Relaxed crystal structures

SrMnSb2 (Imm2), relaxed in r2SCAN+rVV10:
{"group": "Imm2", "cell": {"a": 4.393, "b": 23.037, "c": 4.428}, "sites": [["Sr", "4d", 0, 0.1132, 0], ["Mn", "4d", 0, 0.2503, 0.4997], ["Sb", "4d", 0, 0.3217, -0.0003], ["Sb", "2a", 0, 0, 0.5062], ["Sb", "2b", 0, 0.5, 0.4458]]}

Ba2Mn2SbAs3 (Imm2), relaxed in r2SCAN+rVV10:
{"group": "Imm2", "cell": {"a": 4.244, "b": 23.512, "c": 4.233}, "sites": [["Ba", "4d", 0, 0.1151, 0], ["Mn", "4d", 0, 0.2499, 0.5015], ["As", "4d", 0, 0.3118, 0.0016], ["As", "2a", 0, 0, 0.5018], ["Sb", "2b", 0, 0.5, 0.4081]]}
